Relaxed structures: P4mm PbTiO3(100) on R-3m CaGa2As2(10-14)

5 cells of PbTiO3(100) on 2 of CaGa2As2(10-14), with [001] along [1-210]; the film is strained by −2.6% and −3.8% in the plane and +2.7% along its normal. The learned potential PET-MAD placed the film on the substrate, for up to three pairs of terminations. DFT then relaxed up to 6 Å on each side of the interface, with the rest of the substrate held and the rest of the film rigid, and the same atoms of each slab alone.

The interface (32 As, 16 Ca, 32 Ga, 75 O, 25 Pb and 25 Ti atoms), relaxed in r2SCAN+rVV10:
205
Lattice="3.9761 0 0 0 18.9646 0 0 0 56" pbc="T T F"
Ga 1.987 3.596 7.115
As 3.975 5.048 7.098
Ga 1.987 13.078 7.115
As 3.975 14.53 7.098
As 3.974 9.4 7.216
As 3.974 18.883 7.216
Ca 1.985 7.285 7.256
Ca 1.985 16.767 7.256
Ga 1.987 1.243 7.782
Ga 1.987 10.726 7.782
Ga 0.003 5.274 9.673
Ga 0.003 14.756 9.673
As 1.99 6.713 10.169
Ca 0 8.961 10.208
As 1.99 16.195 10.169
Ca 0 18.443 10.208
As 1.99 1.693 10.319
As 1.99 11.176 10.319
Ga 0.001 3.135 10.83
Ga 0.001 12.618 10.83
Ga 1.988 6.947 12.661
Ga 1.988 16.43 12.661
Ca 1.988 1.146 13.248
As 0 8.395 13.172
Ca 1.988 10.628 13.248
As 0 17.877 13.172
As 0 3.379 13.324
As 0 12.862 13.324
Ga 1.988 4.827 13.835
Ga 1.988 14.309 13.835
Ga 0 8.614 15.674
Ga 0 18.097 15.674
As 1.988 0.58 16.185
As 1.988 10.062 16.185
Ca 0 2.813 16.261
As 1.988 5.047 16.337
Ca 0 12.296 16.261
As 1.988 14.529 16.337
Ga 0 6.494 16.848
Ga 0 15.977 16.848
Ga 1.988 0.799 18.687
Ga 1.988 10.282 18.687
As 0 2.247 19.198
As 0 11.729 19.198
Ca 1.988 4.481 19.274
As 0 6.714 19.35
Ca 1.988 13.963 19.274
As 0 16.196 19.35
Ga 1.988 8.162 19.86
Ga 1.988 17.644 19.86
Ga 0 2.467 21.7
Ga 0 11.949 21.7
As 1.988 3.914 22.211
As 1.988 13.397 22.211
Ca 0 6.148 22.287
Ca 0 15.63 22.287
As 1.988 8.381 22.363
As 1.988 17.863 22.363
Ga 0 0.346 22.873
Ga 0 9.829 22.873
Ga 1.988 4.168 24.646
Ga 1.987 13.643 24.785
As 0 5.558 25.157
As 0.001 0.573 25.312
As 3.975 15.115 25.272
Ca 1.987 7.89 25.409
As 3.975 10.079 25.394
Ca 1.987 17.341 25.403
Ga 1.99 1.982 25.648
Ga 1.987 11.485 25.982
Ga 0.001 5.567 27.609
Ga 3.969 15.514 27.848
As 1.976 2.114 28.087
As 1.988 6.841 28.169
As 1.983 16.995 28.295
As 1.99 11.682 28.494
Ga 3.96 3.422 28.657
Ga 3.973 13.181 28.749
Ca 3.938 0.253 29.22
Ca 3.963 8.519 29.431
O 0.032 2.548 30.606
O 2.055 0.559 30.795
O 2.047 8.353 30.771
O 0.052 13.748 30.79
O 2.049 4.441 30.886
Ti 1.858 6.309 30.89
O 0.053 6.491 30.878
Ti 1.898 2.495 30.961
Ti 1.87 17.547 31.006
O 0.05 17.689 30.978
O 0.043 10.135 31.054
Ti 1.874 10.192 31.222
Ti 1.86 13.864 31.186
O 2.096 15.708 31.155
O 2.091 12.017 31.405
O 2.047 2.483 32.83
Pb 3.7 4.476 32.893
O 2.076 6.363 32.906
Pb 3.733 0.54 33.013
Pb 3.774 8.149 33.044
Pb 3.735 15.828 33.033
O 2.084 17.704 32.997
O 2.058 9.979 33.073
Pb 3.803 11.985 33.087
O 2.028 13.947 33.053
O 0.054 2.505 34.915
O 2.123 4.399 34.904
O 0.049 6.274 34.929
O 2.119 0.629 34.955
Ti 1.85 2.521 34.997
Ti 1.859 6.298 34.995
O 2.11 8.172 35.026
O 0.04 10.069 35.018
O 2.088 11.983 34.989
O 0.035 13.894 35.017
Ti 1.842 13.903 35.05
O 2.105 15.801 35.012
O 0.043 17.706 34.958
Ti 1.857 17.694 35.018
Ti 1.849 10.086 35.056
Pb 3.708 0.68 36.994
O 2.073 2.48 36.993
Pb 3.708 4.473 36.994
O 2.073 6.272 36.993
Pb 3.708 8.266 36.994
O 2.073 10.066 36.993
Pb 3.708 12.059 36.994
O 2.073 13.858 36.993
Pb 3.708 15.852 36.994
O 2.073 17.651 36.993
O 2.113 0.598 38.991
O 0.052 2.448 38.995
Ti 1.841 2.54 38.994
O 2.113 4.39 38.991
O 0.052 6.241 38.995
Ti 1.841 6.333 38.994
O 2.113 8.183 38.991
O 0.052 10.034 38.995
Ti 1.841 10.126 38.994
O 2.113 11.976 38.991
O 0.052 13.826 38.995
Ti 1.841 13.919 38.994
O 2.113 15.769 38.991
O 0.052 17.619 38.995
Ti 1.841 17.712 38.994
Pb 3.708 0.68 40.996
O 2.073 2.48 40.994
Pb 3.708 4.473 40.996
O 2.073 6.272 40.994
Pb 3.708 8.266 40.996
O 2.073 10.066 40.994
Pb 3.708 12.059 40.996
O 2.073 13.858 40.994
Pb 3.708 15.852 40.996
O 2.073 17.651 40.994
O 2.113 0.598 42.993
O 0.052 2.448 42.996
Ti 1.841 2.54 42.995
O 2.113 4.39 42.993
O 0.052 6.241 42.996
Ti 1.841 6.333 42.995
O 2.113 8.183 42.993
O 0.052 10.034 42.996
Ti 1.841 10.126 42.995
O 2.113 11.976 42.993
O 0.052 13.826 42.996
Ti 1.841 13.919 42.995
O 2.113 15.769 42.993
O 0.052 17.619 42.996
Ti 1.841 17.712 42.995
Pb 3.693 0.645 44.957
O 2.08 2.493 44.976
Pb 3.693 4.438 44.957
O 2.08 6.286 44.976
Pb 3.693 8.231 44.957
O 2.08 10.079 44.976
Pb 3.693 12.024 44.957
O 2.08 13.871 44.976
Pb 3.693 15.816 44.957
O 2.08 17.664 44.976
O 2.148 0.605 46.999
O 0.044 2.495 47.013
Ti 1.828 2.506 47.027
O 2.148 4.398 46.999
O 0.044 6.288 47.013
Ti 1.828 6.299 47.027
O 2.148 8.191 46.999
O 0.044 10.081 47.013
Ti 1.828 10.092 47.027
O 2.148 11.984 46.999
O 0.044 13.874 47.013
Ti 1.828 13.885 47.027
O 2.148 15.777 46.999
O 0.044 17.667 47.013
Ti 1.828 17.678 47.027
Pb 3.534 0.612 48.923
O 2.103 2.505 48.917
Pb 3.534 4.405 48.923
O 2.103 6.298 48.917
Pb 3.534 8.198 48.923
O 2.103 10.091 48.917
Pb 3.534 11.991 48.923
O 2.103 13.884 48.917
Pb 3.534 15.784 48.923
O 2.103 17.677 48.917

The strained slab of P4mm PbTiO3(100) alone (75 O, 25 Pb and 25 Ti atoms), relaxed in r2SCAN+rVV10:
125
Lattice="3.9761 0 0 0 18.9646 0 0 0 32" pbc="T T F"
O 2.07 0.613 7.043
O 2.071 4.406 6.992
O 2.07 8.197 7.035
O 2.071 11.992 7.019
O 2.071 15.783 7.005
O 0.057 2.505 7.176
Ti 1.861 2.528 7.242
O 0.057 6.303 7.178
Ti 1.859 6.293 7.242
O 0.056 10.093 7.172
Ti 1.861 10.104 7.243
O 0.057 13.886 7.179
Ti 1.859 13.895 7.242
O 0.056 17.682 7.174
Ti 1.861 17.673 7.243
Pb 3.809 0.623 8.914
Pb 3.807 8.205 8.928
Pb 3.8 4.415 9.002
Pb 3.804 12.003 8.958
Pb 3.801 15.791 8.981
O 2.031 2.527 9.085
O 2.03 6.282 9.086
O 2.03 10.1 9.084
O 2.031 13.89 9.085
O 2.03 17.662 9.085
O 2.096 0.611 11.09
O 0.05 2.507 11.097
Ti 1.841 2.519 11.123
O 2.1 4.404 11.093
O 0.05 6.288 11.096
Ti 1.842 6.32 11.124
O 2.096 8.196 11.09
O 0.051 10.089 11.1
Ti 1.84 10.108 11.12
O 2.098 11.991 11.091
O 0.05 13.881 11.095
Ti 1.842 13.901 11.125
O 2.099 15.781 11.093
O 0.051 17.668 11.099
Ti 1.841 17.698 11.121
Pb 3.71 0.682 13.082
O 2.075 2.481 13.08
Pb 3.71 4.475 13.082
O 2.075 6.274 13.08
Pb 3.71 8.268 13.082
O 2.075 10.067 13.08
Pb 3.71 12.061 13.082
O 2.075 13.86 13.08
Pb 3.71 15.854 13.082
O 2.075 17.653 13.08
O 2.115 0.599 15.079
O 0.054 2.45 15.082
Ti 1.843 2.542 15.082
O 2.115 4.392 15.079
O 0.054 6.242 15.082
Ti 1.843 6.335 15.082
O 2.115 8.185 15.079
O 0.054 10.035 15.082
Ti 1.843 10.128 15.082
O 2.115 11.978 15.079
O 0.054 13.828 15.082
Ti 1.843 13.921 15.082
O 2.115 15.771 15.079
O 0.054 17.621 15.082
Ti 1.843 17.714 15.082
Pb 3.71 0.682 17.083
O 2.075 2.481 17.081
Pb 3.71 4.475 17.083
O 2.075 6.274 17.081
Pb 3.71 8.268 17.083
O 2.075 10.067 17.081
Pb 3.71 12.061 17.083
O 2.075 13.86 17.081
Pb 3.71 15.854 17.083
O 2.075 17.653 17.081
O 2.115 0.599 19.08
O 0.054 2.45 19.084
Ti 1.843 2.542 19.083
O 2.115 4.392 19.08
O 0.054 6.242 19.084
Ti 1.843 6.335 19.083
O 2.115 8.185 19.08
O 0.054 10.035 19.084
Ti 1.843 10.128 19.083
O 2.115 11.978 19.08
O 0.054 13.828 19.084
Ti 1.843 13.921 19.083
O 2.115 15.771 19.08
O 0.054 17.621 19.084
Ti 1.843 17.714 19.083
Pb 3.695 0.647 21.044
Pb 3.695 4.439 21.044
Pb 3.695 8.232 21.044
Pb 3.695 12.025 21.044
Pb 3.695 15.818 21.044
O 2.082 2.494 21.063
O 2.082 6.287 21.063
O 2.082 10.08 21.063
O 2.082 13.873 21.063
O 2.082 17.666 21.063
O 2.15 0.607 23.087
O 0.045 2.497 23.1
Ti 1.829 2.508 23.114
O 2.15 4.4 23.087
O 0.045 6.29 23.1
Ti 1.829 6.301 23.114
O 2.15 8.193 23.087
O 0.045 10.083 23.1
Ti 1.829 10.094 23.114
O 2.15 11.986 23.087
O 0.045 13.876 23.1
Ti 1.829 13.887 23.114
O 2.15 15.779 23.087
O 0.045 17.669 23.1
Ti 1.829 17.68 23.114
Pb 3.536 0.614 25.011
O 2.104 2.507 25.004
Pb 3.536 4.407 25.011
O 2.104 6.3 25.004
Pb 3.536 8.2 25.011
O 2.104 10.093 25.004
Pb 3.536 11.993 25.011
O 2.104 13.886 25.004
Pb 3.536 15.786 25.011
O 2.104 17.679 25.004

The interface (32 As, 16 Ca, 32 Ga, 75 O, 25 Pb and 25 Ti atoms), relaxed in r2SCAN+rVV10:
205
Lattice="3.9761 0 0 0 18.9646 0 0 0 56" pbc="T T F"
Ga 1.987 3.596 6.999
As 3.975 5.048 6.981
Ga 1.987 13.078 6.999
As 3.975 14.53 6.981
Ca 1.985 7.285 7.139
As 3.974 9.4 7.099
Ca 1.985 16.767 7.139
As 3.974 18.883 7.099
Ga 1.987 1.243 7.666
Ga 1.987 10.726 7.666
Ga 0.003 5.274 9.557
Ga 0.003 14.756 9.557
As 1.99 6.713 10.053
Ca 0 8.961 10.091
As 1.99 16.195 10.053
Ca 0 18.443 10.091
As 1.99 1.693 10.202
As 1.99 11.176 10.202
Ga 0.001 3.135 10.714
Ga 0.001 12.618 10.714
Ga 1.988 6.947 12.545
Ga 1.988 16.43 12.545
Ca 1.988 1.146 13.131
As 0 8.395 13.055
Ca 1.988 10.628 13.131
As 0 17.877 13.055
As 0 3.379 13.207
As 0 12.862 13.207
Ga 1.988 4.827 13.718
Ga 1.988 14.309 13.718
Ga 0 8.614 15.558
Ga 0 18.097 15.558
As 1.988 0.58 16.068
Ca 0 2.813 16.144
As 1.988 10.062 16.068
Ca 0 12.296 16.144
As 1.988 5.047 16.22
As 1.988 14.529 16.22
Ga 0 6.494 16.731
Ga 0 15.977 16.731
Ga 1.988 0.799 18.57
Ga 1.988 10.282 18.57
As 0 2.247 19.081
As 0 11.729 19.081
Ca 1.988 4.481 19.157
As 0 6.714 19.233
Ca 1.988 13.963 19.157
As 0 16.196 19.233
Ga 1.988 8.162 19.744
Ga 1.988 17.644 19.744
Ga 0 2.467 21.583
Ga 0 11.949 21.583
As 1.988 3.914 22.094
As 1.988 13.397 22.094
Ca 0 6.148 22.17
As 1.988 8.381 22.246
Ca 0 15.63 22.17
As 1.988 17.863 22.246
Ga 0 0.346 22.757
Ga 0 9.829 22.757
Ga 1.984 4.14 24.561
Ga 1.988 13.636 24.624
As 3.97 5.587 25
Ca 1.983 7.848 25.134
As 0.004 0.574 25.305
As 0 10.018 25.259
As 3.975 15.018 25.273
Ca 1.989 17.299 25.273
Ga 1.995 2.031 25.72
Ga 1.991 11.453 25.654
Ga 3.955 5.896 27.42
Ga 3.973 15.267 27.871
As 1.97 7.271 27.971
As 1.972 11.552 28.14
As 2.022 2.41 28.203
As 1.983 16.773 28.193
Ca 0.018 0.239 28.54
Ca 3.958 9.235 28.53
Ga 0.045 3.91 28.737
Ga 3.951 12.829 28.868
O 0.197 4.444 30.631
Pb 1.793 6.397 30.781
O 0.133 8.472 30.823
O 0.137 0.59 30.94
O 0.157 12.289 30.856
Pb 1.679 14.279 30.968
Pb 1.913 17.692 31.036
Pb 1.898 10.525 31.121
O 0.155 16.058 31.149
Pb 1.935 2.691 31.168
Ti 3.924 8.386 32.681
Ti 3.937 0.754 32.834
O 0.167 6.476 32.798
O 0.165 2.692 32.872
O 2.113 4.565 32.85
O 2.105 8.403 32.871
O 0.179 10.316 32.857
O 2.1 12.191 32.869
O 2.106 0.81 32.987
Ti 3.932 4.604 33.038
Ti 3.92 12.241 33.005
O 0.214 14.081 32.95
O 2.09 15.936 33.043
Ti 3.906 15.996 33.034
O 0.157 17.874 33.156
O 0.131 4.608 34.892
Pb 1.82 6.647 34.91
O 0.158 8.375 34.94
Pb 1.772 10.235 34.932
O 0.137 12.163 34.917
O 0.165 0.858 34.987
Pb 1.828 2.625 34.977
Pb 1.844 14.154 35.026
O 0.163 15.901 35.014
Pb 1.824 17.957 34.98
O 2.117 0.749 36.948
Ti 3.907 0.842 36.947
O 0.202 2.692 36.944
O 2.117 4.542 36.948
Ti 3.907 4.634 36.947
O 0.202 6.484 36.944
O 2.117 8.335 36.948
Ti 3.907 8.427 36.947
O 0.202 10.277 36.944
O 2.117 12.128 36.948
Ti 3.907 12.22 36.947
O 0.202 14.07 36.944
O 2.117 15.921 36.948
Ti 3.907 16.013 36.947
O 0.202 17.863 36.944
O 0.162 0.781 38.947
Pb 1.797 2.774 38.948
O 0.162 4.574 38.947
Pb 1.797 6.567 38.948
O 0.162 8.367 38.947
Pb 1.797 10.36 38.948
O 0.162 12.16 38.947
Pb 1.797 14.153 38.948
O 0.162 15.953 38.947
Pb 1.797 17.946 38.948
O 2.117 0.749 40.949
Ti 3.907 0.842 40.948
O 0.202 2.692 40.945
O 2.117 4.542 40.949
Ti 3.907 4.634 40.948
O 0.202 6.484 40.945
O 2.117 8.335 40.949
Ti 3.907 8.427 40.948
O 0.202 10.277 40.945
O 2.117 12.128 40.949
Ti 3.907 12.22 40.948
O 0.202 14.07 40.945
O 2.117 15.921 40.949
Ti 3.907 16.013 40.948
O 0.202 17.863 40.945
O 0.162 0.781 42.948
Pb 1.797 2.774 42.95
O 0.162 4.574 42.948
Pb 1.797 6.567 42.95
O 0.162 8.367 42.948
Pb 1.797 10.36 42.95
O 0.162 12.16 42.948
Pb 1.797 14.153 42.95
O 0.162 15.953 42.948
Pb 1.797 17.946 42.95
O 2.116 0.795 44.929
Ti 3.904 0.824 44.905
O 0.191 2.701 44.929
O 2.116 4.588 44.929
Ti 3.904 4.617 44.905
O 0.191 6.494 44.929
O 2.116 8.381 44.929
Ti 3.904 8.41 44.905
O 0.191 10.287 44.929
O 2.116 12.174 44.929
Ti 3.904 12.203 44.905
O 0.191 14.079 44.929
O 2.116 15.967 44.929
Ti 3.904 15.996 44.905
O 0.191 17.872 44.929
O 0.122 0.802 46.935
O 0.122 4.595 46.935
O 0.122 8.388 46.935
O 0.122 12.181 46.935
O 0.122 15.974 46.935
Pb 1.872 2.721 47.055
Pb 1.872 6.514 47.055
Pb 1.872 10.307 47.055
Pb 1.872 14.1 47.055
Pb 1.872 17.893 47.055
Ti 3.917 0.817 48.781
Ti 3.917 4.61 48.781
Ti 3.917 8.403 48.781
Ti 3.917 12.196 48.781
Ti 3.917 15.989 48.781
O 2.117 0.804 48.859
O 2.117 4.597 48.859
O 2.117 8.39 48.859
O 2.117 12.183 48.859
O 2.117 15.976 48.859
O 0.154 2.701 49.014
O 0.154 6.494 49.014
O 0.154 10.287 49.014
O 0.154 14.08 49.014
O 0.154 17.873 49.014

The strained slab of P4mm PbTiO3(100) alone (75 O, 25 Pb and 25 Ti atoms), relaxed in r2SCAN+rVV10:
125
Lattice="3.9761 0 0 0 18.9646 0 0 0 32" pbc="T T F"
O 0.171 0.801 7.007
Pb 1.611 2.708 6.999
O 0.171 4.594 7.007
Pb 1.611 6.503 6.998
O 0.17 8.387 7.007
Pb 1.609 10.296 6.998
O 0.17 12.181 7.007
Pb 1.61 14.085 6.998
O 0.171 15.973 7.007
Pb 1.611 17.88 6.998
O 2.094 0.792 8.909
Ti 3.886 0.806 8.899
O 0.226 2.697 8.925
O 2.094 4.585 8.909
Ti 3.887 4.599 8.897
O 0.226 6.49 8.925
O 2.094 8.378 8.909
Ti 3.886 8.392 8.899
O 0.226 10.283 8.925
O 2.094 12.171 8.909
Ti 3.886 12.185 8.901
O 0.226 14.076 8.925
O 2.094 15.964 8.909
Ti 3.887 15.978 8.897
O 0.226 17.869 8.925
O 0.155 0.79 10.95
O 0.155 12.168 10.95
Pb 1.782 2.734 10.968
O 0.155 4.583 10.95
Pb 1.781 6.526 10.968
O 0.155 8.376 10.95
Pb 1.782 10.319 10.969
Pb 1.782 14.114 10.968
O 0.155 15.961 10.95
Pb 1.782 17.905 10.968
O 2.108 0.745 12.931
Ti 3.897 0.838 12.931
O 0.193 2.688 12.928
O 2.108 4.538 12.931
Ti 3.897 4.63 12.931
O 0.193 6.481 12.928
O 2.108 8.331 12.931
Ti 3.897 8.423 12.931
O 0.193 10.274 12.928
O 2.108 12.124 12.931
Ti 3.897 12.216 12.931
O 0.193 14.066 12.928
O 2.108 15.917 12.931
Ti 3.897 16.009 12.931
O 0.193 17.859 12.928
O 0.153 0.777 14.931
Pb 1.788 2.77 14.932
O 0.153 4.57 14.931
Pb 1.788 6.563 14.932
O 0.153 8.363 14.931
Pb 1.788 10.356 14.932
O 0.153 12.156 14.931
Pb 1.788 14.149 14.932
O 0.153 15.948 14.931
Pb 1.788 17.942 14.932
O 2.108 0.745 16.933
Ti 3.897 0.838 16.932
O 0.193 2.688 16.929
O 2.108 4.538 16.933
Ti 3.897 4.63 16.932
O 0.193 6.481 16.929
O 2.108 8.331 16.933
Ti 3.897 8.423 16.932
O 0.193 10.274 16.929
O 2.108 12.124 16.933
Ti 3.897 12.216 16.932
O 0.193 14.066 16.929
O 2.108 15.917 16.933
Ti 3.897 16.009 16.932
O 0.193 17.859 16.929
O 0.153 0.777 18.932
Pb 1.788 2.77 18.933
O 0.153 4.57 18.932
Pb 1.788 6.563 18.933
O 0.153 8.363 18.932
Pb 1.788 10.356 18.933
O 0.153 12.156 18.932
Pb 1.788 14.149 18.933
O 0.153 15.948 18.932
Pb 1.788 17.942 18.933
O 2.107 0.791 20.913
Ti 3.895 0.82 20.889
O 0.181 2.697 20.913
O 2.107 4.584 20.913
Ti 3.895 4.613 20.889
O 0.181 6.49 20.913
O 2.107 8.377 20.913
Ti 3.895 8.406 20.889
O 0.181 10.283 20.913
O 2.107 12.17 20.913
Ti 3.895 12.199 20.889
O 0.181 14.075 20.913
O 2.107 15.963 20.913
Ti 3.895 15.992 20.889
O 0.181 17.868 20.913
O 0.113 0.798 22.919
O 0.113 4.591 22.919
O 0.113 8.384 22.919
O 0.113 12.177 22.919
O 0.113 15.97 22.919
Pb 1.863 2.717 23.038
Pb 1.863 6.51 23.038
Pb 1.863 10.303 23.038
Pb 1.863 14.096 23.038
Pb 1.863 17.889 23.038
O 2.108 0.8 24.843
Ti 3.908 0.813 24.765
O 2.108 4.593 24.843
Ti 3.908 4.606 24.765
O 2.108 8.386 24.843
Ti 3.908 8.399 24.765
O 2.108 12.179 24.843
Ti 3.908 12.192 24.765
O 2.108 15.972 24.843
Ti 3.908 15.985 24.765
O 0.145 2.697 24.997
O 0.145 6.49 24.997
O 0.145 10.283 24.997
O 0.145 14.076 24.997
O 0.145 17.869 24.997
